Relaxed structures: InAs/Hg0.375Zn0.125Cd0.5Se0.5625Te0.4375 on GaSb(110)

Each layer is strained to the substrate's lattice, and an alloy is one quasirandom cell.

Bulk Hg0.375Zn0.125Cd0.5Se0.5625Te0.4375, strained in its (110) plane (8 Cd, 6 Hg, 9 Se, 7 Te and 2 Zn atoms), relaxed in r2SCAN+rVV10:
32
Lattice="8.6394 0 0 0 12.218 0 0 0 9.0302" pbc="T T T"
Se 6.451 10.599 0.942
Cd 8.483 0.07 0.977
Hg 4.373 6.28 0.976
Hg 4.392 0.118 1.138
Te 2.201 4.53 1.119
Hg 8.612 6.207 1.132
Te 2.142 10.711 1.095
Te 6.45 4.432 1.291
Cd 6.492 9.422 3.349
Se 4.439 1.505 3.445
Te 8.52 1.491 3.41
Te 4.319 7.699 3.385
Cd 2.251 3.017 3.487
Zn 6.372 2.985 3.527
Te 8.613 7.639 3.502
Cd 2.123 9.374 3.535
Se 6.431 4.373 5.551
Hg 4.391 6.099 5.65
Cd 4.401 0.03 5.66
Se 2.225 4.5 5.678
Cd 8.607 5.854 5.662
Se 2.199 10.788 5.723
Cd 8.575 12.137 5.739
Se 6.446 10.59 5.776
Se 8.605 1.503 7.824
Se 4.48 7.725 7.798
Te 8.514 7.673 7.812
Cd 2.259 9.144 7.796
Se 4.366 1.46 7.865
Hg 2.187 2.96 7.87
Hg 6.462 3.099 7.901
Zn 6.407 9.259 7.869

A superlattice of the two layers (32 As, 16 Cd, 12 Hg, 32 In, 18 Se, 14 Te and 4 Zn atoms), relaxed in r2SCAN:
128
Lattice="8.6394 0 0 0 12.218 0 0 0 35.2339" pbc="T T T"
As 6.464 10.639 0.872
As 2.167 10.723 1.005
In 8.613 12.164 1.039
As 2.181 4.692 1.086
As 6.476 4.662 1.097
In 4.344 6.187 1.079
In 4.34 12.183 1.053
In 8.637 6.14 1.153
As 8.637 1.576 3.129
In 6.479 9.259 3.118
As 4.326 1.575 3.15
In 2.167 3.098 3.18
In 6.477 3.093 3.205
As 0.002 7.743 3.221
As 4.32 7.741 3.192
In 2.163 9.264 3.175
In 0.003 0.078 5.305
In 4.324 0.066 5.317
As 2.16 4.642 5.325
As 6.484 4.651 5.334
In 0.004 6.175 5.34
In 4.32 6.167 5.315
As 2.16 10.774 5.335
As 6.486 10.769 5.293
In 6.483 9.241 7.449
As 0.001 1.605 7.456
As 4.326 1.604 7.462
In 2.164 3.121 7.477
In 6.482 3.127 7.483
As 0.002 7.716 7.475
As 4.324 7.715 7.452
In 2.163 9.236 7.472
In 0.001 0.072 9.601
In 4.327 0.079 9.612
As 2.166 4.662 9.616
As 6.481 4.658 9.628
In 0.002 6.177 9.614
In 4.326 6.183 9.598
As 2.166 10.776 9.614
As 6.481 10.766 9.613
As 0.007 1.612 11.742
As 0.007 7.72 11.746
As 4.321 7.713 11.742
As 4.32 1.609 11.762
In 2.164 3.141 11.77
In 6.483 3.126 11.777
In 2.166 9.238 11.753
In 6.482 9.228 11.765
In 4.325 0.043 13.888
In 0.001 0.079 13.883
As 2.158 4.677 13.923
As 6.49 4.682 13.917
In 0 6.203 13.897
In 4.327 6.188 13.891
As 2.155 10.767 13.901
As 6.491 10.768 13.916
As 8.627 1.538 16.047
As 4.343 1.62 15.983
In 2.131 3.028 15.98
In 6.52 3.07 15.993
As 4.343 7.74 16.01
As 8.621 7.734 16.034
In 2.162 9.184 16.006
In 6.482 9.254 16.077
Hg 4.361 6.211 18.053
Hg 8.607 6.244 18.112
Cd 8.516 0.083 18.203
Hg 4.387 0.295 18.164
Se 6.432 10.658 18.336
Te 2.165 4.468 18.383
Te 2.186 10.713 18.371
Te 6.474 4.389 18.494
Se 4.446 1.429 20.648
Te 8.608 7.519 20.625
Te 4.331 7.552 20.57
Te 8.526 1.427 20.681
Cd 6.481 9.298 20.663
Cd 2.262 2.924 20.757
Zn 6.373 2.916 20.75
Cd 2.138 9.214 20.753
Se 6.432 4.303 22.774
Cd 8.599 5.8 22.833
Se 2.216 4.441 22.917
Hg 4.391 6.03 22.877
Se 2.202 10.684 22.914
Cd 4.39 12.166 22.857
Se 6.436 10.512 23.039
Cd 8.58 12.037 22.981
Se 4.469 7.632 25.046
Te 8.515 7.597 25.007
Cd 2.261 9.07 25.012
Se 4.356 1.376 25.071
Se 8.605 1.402 25.069
Hg 2.175 2.876 25.088
Hg 6.462 3.002 25.11
Zn 6.392 9.157 25.113
Se 6.449 10.509 27.204
Hg 4.365 6.182 27.257
Cd 8.487 12.19 27.257
Hg 4.389 0.021 27.366
Te 2.194 4.437 27.38
Hg 8.626 6.137 27.357
Te 2.143 10.612 27.355
Te 6.463 4.354 27.526
Cd 6.482 9.352 29.611
Se 4.443 1.42 29.673
Te 8.516 1.401 29.681
Cd 2.25 2.915 29.74
Te 4.322 7.608 29.669
Te 8.603 7.561 29.738
Zn 6.373 2.907 29.753
Cd 2.125 9.28 29.804
Se 6.431 4.246 31.807
Se 2.207 4.383 31.935
Cd 8.597 5.741 31.864
Hg 4.381 5.956 31.893
Cd 4.384 12.208 31.911
Se 6.428 10.533 32.02
Se 2.195 10.725 31.975
Cd 8.568 12.078 32.031
Te 8.532 7.621 34.001
Se 4.321 1.468 34.111
Se 8.63 1.473 34.125
Se 4.434 7.624 34.074
Cd 2.254 9.183 34.133
Zn 6.375 9.195 34.116
Hg 2.162 3.103 34.321
Hg 6.465 3.133 34.289
